Relaxed structures: Fm-3m NaBr(100) on P-43m Cu3NbSe4(100)

4 cells of NaBr(100) on 2 of Cu3NbSe4(100), with [01-1] along [011]; the film is strained by −4.5% and −4.5% in the plane and +1.8% along its normal. The learned potential PET-MAD placed the film on the substrate, for up to three pairs of terminations. DFT then relaxed up to 6 Å on each side of the interface, with the rest of the substrate held and the rest of the film rigid, and the same atoms of each slab alone.

The interface (28 Br, 24 Cu, 28 Na, 8 Nb and 32 Se atoms), relaxed in r2SCAN+rVV10:
120
Lattice="5.6223 5.6223 0 -5.6223 5.6223 0 0 0 56" pbc="T T F"
Cu 2.804 2.813 7.057
Se 1.373 1.376 8.193
Se -1.383 4.239 8.172
Se 1.382 7.003 8.169
Se -1.377 9.865 8.191
Nb 2.81 8.432 9.503
Nb 2.809 2.81 9.642
Cu -0.012 2.856 9.594
Cu -2.77 5.608 9.592
Cu 2.76 5.633 9.594
Cu 0.01 8.381 9.593
Se 1.393 4.223 11.029
Se -1.401 7.014 11.027
Se 4.21 7.029 10.964
Se 1.406 9.831 10.964
Cu -2.811 2.811 12.386
Cu 2.811 2.811 12.386
Se 1.397 1.397 13.783
Se -1.397 4.226 13.783
Se 4.226 4.226 13.783
Se 1.397 7.019 13.783
Nb -2.811 2.811 15.197
Cu 0 2.811 15.197
Nb 2.811 2.811 15.197
Cu -2.811 5.622 15.197
Cu 2.811 5.622 15.197
Cu 0 8.433 15.197
Se -1.397 1.397 16.612
Se -4.226 4.226 16.612
Se 1.397 4.226 16.612
Se -1.397 7.019 16.612
Cu -2.811 2.811 18.008
Cu 2.811 2.811 18.008
Se 1.397 1.397 19.405
Se -1.397 4.226 19.405
Se 4.226 4.226 19.405
Se 1.397 7.019 19.405
Nb -2.811 2.811 20.819
Cu 0 2.811 20.819
Nb 2.811 2.811 20.819
Cu -2.811 5.622 20.819
Cu 2.811 5.622 20.819
Cu 0 8.433 20.819
Se -1.397 1.397 22.234
Se -4.226 4.226 22.234
Se 1.397 4.226 22.234
Se -1.397 7.019 22.234
Cu -2.809 2.813 23.6
Cu 2.813 2.814 23.645
Se 1.405 1.41 25.032
Se -1.395 4.229 24.969
Se 4.219 4.222 25.031
Se 1.399 7.023 24.971
Nb -2.81 2.817 26.377
Cu 0.002 2.849 26.398
Cu -2.776 5.628 26.395
Cu 2.781 5.627 26.398
Cu 0.001 8.406 26.395
Nb 2.812 2.816 26.485
Se -1.388 1.395 27.802
Se -4.235 4.242 27.797
Se 1.364 4.265 27.787
Se -1.361 6.99 27.786
Cu -2.814 2.82 29.071
Na 1.399 4.237 30.741
Na -1.413 7.048 30.739
Br -1.484 4.163 30.802
Br 1.472 7.12 30.805
Br 1.426 1.453 30.93
Br 4.184 4.21 30.928
Na -1.303 1.317 31.081
Na -4.331 4.346 31.069
Na 1.422 1.454 33.866
Na -1.425 4.23 33.887
Na 4.181 4.214 33.864
Br 1.372 4.264 33.852
Br -1.392 7.027 33.853
Na 1.405 7.061 33.889
Br -1.408 1.421 33.961
Br -4.234 4.247 33.956
Na -1.415 1.435 36.899
Br 1.396 1.435 36.899
Na -4.227 4.247 36.899
Br -1.416 4.247 36.899
Na 1.396 4.247 36.899
Br 4.207 4.247 36.899
Na -1.416 7.058 36.899
Br 1.396 7.058 36.899
Br -1.415 1.435 39.896
Na 1.396 1.435 39.896
Br -4.227 4.247 39.896
Na -1.416 4.247 39.896
Br 1.396 4.247 39.896
Na 4.207 4.247 39.896
Br -1.416 7.058 39.896
Na 1.396 7.058 39.896
Na -1.415 1.435 42.892
Br 1.396 1.435 42.892
Na -4.227 4.247 42.892
Br -1.416 4.247 42.892
Na 1.396 4.247 42.892
Br 4.207 4.247 42.892
Na -1.416 7.058 42.892
Br 1.396 7.058 42.892
Br -1.407 1.437 45.869
Na 1.405 1.439 45.912
Br -4.218 4.248 45.869
Br 1.404 4.248 45.869
Na -1.406 4.25 45.912
Na 4.216 4.25 45.912
Br -1.407 7.06 45.869
Na 1.405 7.061 45.912
Na -1.408 1.437 48.808
Na -4.219 4.248 48.808
Na 1.403 4.248 48.808
Na -1.408 7.06 48.808
Br 1.404 1.436 48.973
Br -1.408 4.247 48.973
Br 4.215 4.247 48.973
Br 1.404 7.059 48.973

The strained slab of Fm-3m NaBr(100) alone (28 Br and 28 Na atoms), relaxed in r2SCAN+rVV10:
56
Lattice="5.6223 5.6223 0 -5.6223 5.6223 0 0 0 32" pbc="T T F"
Br 1.396 1.43 6.93
Br -1.418 4.242 6.925
Br 4.206 4.242 6.926
Br 1.394 7.054 6.928
Na -1.419 1.432 7.1
Na -4.231 4.242 7.1
Na 1.393 4.245 7.099
Na -1.416 7.055 7.099
Br -1.42 1.428 10.026
Na 1.39 1.428 9.969
Br -4.233 4.239 10.025
Na -1.421 4.24 9.965
Br 1.392 4.24 10.022
Na 4.2 4.24 9.975
Br -1.421 7.051 10.025
Na 1.389 7.051 9.974
Na -1.424 1.43 13.001
Br 1.387 1.43 13.001
Na -4.236 4.241 13.001
Br -1.424 4.241 13.001
Na 1.387 4.241 13.001
Br 4.198 4.241 13.001
Na -1.424 7.053 13.001
Br 1.387 7.053 13.001
Br -1.424 1.43 15.997
Na 1.387 1.43 15.997
Br -4.236 4.241 15.997
Na -1.424 4.241 15.997
Br 1.387 4.241 15.997
Na 4.198 4.241 15.997
Br -1.424 7.053 15.997
Na 1.387 7.053 15.997
Na -1.424 1.43 18.994
Br 1.387 1.43 18.994
Na -4.236 4.241 18.994
Br -1.424 4.241 18.994
Na 1.387 4.241 18.994
Br 4.198 4.241 18.994
Na -1.424 7.053 18.994
Br 1.387 7.053 18.994
Br -1.416 1.432 21.971
Na 1.396 1.434 22.014
Br -4.227 4.243 21.971
Na -1.415 4.245 22.014
Br 1.396 4.243 21.971
Na 4.207 4.245 22.014
Br -1.416 7.054 21.971
Na 1.396 7.056 22.014
Na -1.417 1.432 24.91
Na -4.228 4.243 24.91
Na 1.394 4.243 24.91
Na -1.417 7.054 24.91
Br 1.395 1.431 25.075
Br -1.416 4.242 25.075
Br 4.206 4.242 25.075
Br 1.395 7.053 25.075
